Relaxed crystal structures

SbOCl3 (P-1), relaxed in r2SCAN+D4:
{"group": "P-1", "cell": {"a": 9.283, "b": 8.991, "c": 6.321, "alpha": 72.79, "beta": 77.57, "gamma": 97.81}, "sites": [["Sb", "2i", 0.1263, 0.8905, 0.004], ["Sb", "2i", 0.2581, 0.2362, 0.0025], ["O", "2i", 0.0991, 0.1205, 0.8491], ["O", "2i", 0.2256, 0.0075, 0.1667], ["Cl", "2i", 0.3431, 0.9017, 0.73], ["Cl", "2i", 0.12, 0.6462, 0.2637], ["Cl", "2i", 0.3518, 0.3142, 0.2724], ["Cl", "2i", 0.2339, 0.4839, 0.7806], ["Cl", "2i", 0.4872, 0.2565, 0.7512], ["Cl", "2i", 0.9959, 0.2142, 0.2594]]}

SbOF3 (P-1), relaxed in r2SCAN+D4:
{"group": "P-1", "cell": {"a": 7.641, "b": 7.738, "c": 5.06, "alpha": 76.36, "beta": 76.69, "gamma": 96.86}, "sites": [["Sb", "2i", 0.1425, 0.8634, 0.029], ["Sb", "2i", 0.2813, 0.2609, -0.0057], ["O", "2i", 0.1222, 0.1207, 0.797], ["O", "2i", 0.2533, 0.0138, 0.2221], ["F", "2i", 0.3499, 0.8564, 0.759], ["F", "2i", 0.1187, 0.6362, 0.2698], ["F", "2i", 0.355, 0.3637, 0.2563], ["F", "2i", 0.2475, 0.4787, 0.7811], ["F", "2i", 0.5061, 0.2633, 0.7533], ["F", "2i", 0.0014, 0.2453, 0.2056]]}

SbOF3 (I-43m), relaxed in r2SCAN+D4:
{"group": "I-43m", "cell": {"a": 8.175}, "sites": [["Sb", "8c", 0.139, 0.139, 0.139], ["O", "8c", 0.8869, 0.8869, 0.8869], ["F", "24g", 0.1244, 0.1244, 0.3647]]}

SbOCl3 (I-43m), relaxed in r2SCAN+D4:
{"group": "I-43m", "cell": {"a": 9.792}, "sites": [["Sb", "8c", 0.1195, 0.1195, 0.1195], ["O", "8c", 0.9054, 0.9054, 0.9054], ["Cl", "24g", 0.1142, 0.1142, 0.3554]]}
